Relaxed structures: I41/a CaZnF4(112) on I41/amd YVO4(100)

1 cell of CaZnF4(112) on 1 of YVO4(100), with [11-1] along [001]; the film is strained by −4.1% and −4.8% in the plane and +5.5% along its normal. The learned potential PET-MAD placed the film on the substrate, for up to three pairs of terminations. DFT then relaxed up to 6 Å on each side of the interface, with the rest of the substrate held and the rest of the film rigid, and the same atoms of each slab alone.

The interface (12 Ca, 48 F, 48 O, 12 V, 12 Y and 12 Zn atoms), relaxed in r2SCAN+rVV10:
144
Lattice="6.2837 0 0 0 7.1039 0 0 0 53.76" pbc="T T F"
O 5.881 0.001 7.022
O 5.119 3.547 7.021
O 1.136 4.851 8.149
O 3.581 1.297 8.155
O 1.136 2.249 8.154
V 6.276 3.55 8.207
O 3.584 5.801 8.153
V 4.726 7.101 8.209
Y 3.182 3.549 8.346
Y 1.534 7.101 8.345
O 5.217 3.552 9.585
O 5.785 7.098 9.586
O 2.678 3.553 10.522
O 2.038 7.1 10.524
V 3.14 0 11.834
O 4.229 1.308 11.837
O 0.488 2.243 11.838
V 1.575 3.552 11.833
Y 4.727 3.552 11.809
O 0.484 4.859 11.839
O 4.228 5.795 11.842
Y 6.272 7.103 11.811
O 2.048 0 13.139
O 2.665 3.552 13.139
O 5.807 0 14.064
O 5.189 3.552 14.064
Y 1.571 0 15.378
V 4.713 0 15.378
O 3.619 1.313 15.378
O 1.094 2.239 15.378
V 0 3.552 15.378
Y 3.142 3.552 15.378
O 1.094 4.865 15.378
O 3.619 5.79 15.378
O 5.807 0 16.691
O 5.189 3.552 16.691
O 2.048 0 17.616
O 2.665 3.552 17.616
Y 0 0 18.93
V 3.142 0 18.93
O 4.236 1.313 18.93
O 0.477 2.239 18.93
V 1.571 3.552 18.93
Y 4.713 3.552 18.93
O 0.477 4.865 18.93
O 4.236 5.79 18.93
O 2.048 0 20.243
O 2.665 3.552 20.243
O 5.807 0 21.168
O 5.189 3.552 21.168
Y 1.571 0 22.477
O 3.63 1.314 22.476
O 1.085 2.244 22.502
Y 3.141 3.552 22.48
V 6.277 3.557 22.482
O 1.091 4.861 22.48
O 3.623 5.793 22.468
V 4.716 7.102 22.481
O 5.181 3.575 23.788
O 5.797 7.089 23.801
O 2.088 0.018 24.685
O 2.701 3.574 24.741
O 0.428 4.895 25.907
Y 0.065 0.039 26.05
V 3.199 0.096 25.991
O 4.326 1.384 26.015
O 0.429 2.299 25.997
V 1.518 3.597 25.979
Y 4.681 3.625 26.026
O 4.25 5.853 26.171
O 2.117 0.262 27.241
O 2.473 3.631 27.386
F 0.052 6.447 28.181
F 4.921 3.718 28.334
F 0.555 2.101 28.993
F 4.142 0.594 29.129
Zn 1.769 3.744 29.202
Ca 1.886 0.361 29.509
Zn 4.992 2.224 29.649
F 2.74 5.384 29.656
Ca 4.955 5.665 29.651
F 2.906 2.52 30.271
F 0.319 4.309 30.407
F 0.018 0.124 30.76
F 5.11 2.395 31.596
F 2.559 0.219 31.784
F 4.762 5.54 31.949
F 2.235 4.241 32.398
Zn 6.185 0.419 32.631
Ca 3.137 2.227 32.736
Ca 0.034 4.026 32.741
Zn 3.11 5.865 32.921
F 0.94 1.963 33.1
F 4.549 0.632 33.636
F 0.699 6.052 33.611
F 4.369 3.819 33.923
F 3.059 5.995 34.829
F 2.87 2.069 35.143
F 0.498 3.771 35.099
F 0.24 0.729 35.637
Zn 4.231 3.952 35.846
Ca 4.324 0.481 35.992
Ca 1.119 5.784 35.995
Zn 1.208 2.314 36.137
F 5.203 5.533 36.348
F 2.573 4.198 36.842
F 4.951 2.497 36.882
F 2.388 0.267 37.157
F 1.078 2.443 38.062
F 4.801 0.219 38.332
F 0.889 5.621 38.376
F 4.543 4.281 38.87
Zn 2.25 0.4 39.079
Ca 5.422 2.232 39.228
Ca 2.344 4.033 39.225
Zn 5.511 5.866 39.37
F 3.222 1.981 39.581
F 0.592 0.646 40.075
F 2.97 6.048 40.115
F 0.407 3.819 40.389
F 5.381 5.995 41.294
F 5.197 2.116 41.595
F 2.831 3.768 41.58
F 2.542 0.799 42.119
Zn 0.205 3.971 42.3
Ca 3.411 5.835 42.413
Ca 0.345 0.517 42.483
Zn 3.571 2.345 42.682
F 1.205 5.551 42.758
F 4.809 4.16 43.304
F 0.927 2.546 43.385
F 4.66 0.472 43.635
F 3.322 2.464 44.636
F 3.189 5.766 44.675
F 0.761 0.272 44.785
F 0.422 4.394 45.272
Zn 4.395 0.533 45.6
Ca 1.325 2.332 45.669
Ca 4.514 4.223 45.685
Zn 1.561 5.894 45.797
F 5.403 2.133 46.247
F 2.61 0.502 46.52
F 5.245 6.194 46.529
F 2.469 4.249 46.715

The strained slab of I41/a CaZnF4(112) alone (12 Ca, 48 F and 12 Zn atoms), relaxed in r2SCAN+rVV10:
72
Lattice="6.2837 0 0 0 7.1039 0 0 0 32" pbc="T T F"
F 1.006 5.548 6.913
F 0.863 2.2 7.099
F 4.511 3.612 7.097
F 4.365 0.571 7.375
Zn 1.923 3.911 7.83
Ca 2.154 0.368 7.944
Ca 5.25 5.585 7.937
Zn 5.364 2.169 8.024
F 3.06 5.415 8.338
F 2.728 2.424 8.82
F 0.283 4.026 8.937
F 0.161 0.236 8.974
F 5.1 2.22 9.985
F 2.556 0.156 10.223
F 4.949 5.644 10.307
F 2.275 4.246 10.837
Zn 6.188 0.361 10.935
Ca 3.135 2.18 11.138
Ca 0.066 3.97 11.203
Zn 3.263 5.827 11.309
F 0.937 1.903 11.489
F 4.568 0.585 12.026
F 0.665 6.036 12.017
F 4.383 3.807 12.315
F 3.074 5.983 13.22
F 2.885 2.057 13.534
F 0.513 3.759 13.49
F 0.255 0.717 14.028
Zn 4.246 3.94 14.237
Ca 4.339 0.469 14.383
Ca 1.134 5.772 14.386
Zn 1.223 2.302 14.528
F 5.218 5.521 14.739
F 2.587 4.186 15.233
F 4.966 2.485 15.273
F 2.402 0.255 15.547
F 1.093 2.432 16.453
F 4.816 0.207 16.723
F 0.904 5.609 16.767
F 4.558 4.269 17.261
Zn 2.265 0.388 17.47
Ca 5.437 2.22 17.619
Ca 2.358 4.021 17.616
Zn 5.526 5.854 17.761
F 3.237 1.969 17.972
F 0.606 0.634 18.466
F 2.985 6.037 18.506
F 0.422 3.807 18.78
F 5.396 5.983 19.686
F 5.211 2.104 19.986
F 2.846 3.757 19.971
F 2.557 0.787 20.51
Zn 0.22 3.96 20.691
Ca 3.426 5.823 20.804
Ca 0.359 0.505 20.874
Zn 3.585 2.333 21.073
F 1.22 5.539 21.149
F 4.824 4.148 21.695
F 0.942 2.535 21.776
F 4.675 0.46 22.026
F 3.337 2.453 23.027
F 3.204 5.754 23.066
F 0.775 0.26 23.176
F 0.436 4.382 23.663
Zn 4.41 0.521 23.991
Ca 1.339 2.32 24.06
Ca 4.529 4.212 24.076
Zn 1.576 5.882 24.188
F 5.417 2.121 24.639
F 2.625 0.49 24.911
F 5.26 6.182 24.92
F 2.483 4.237 25.106
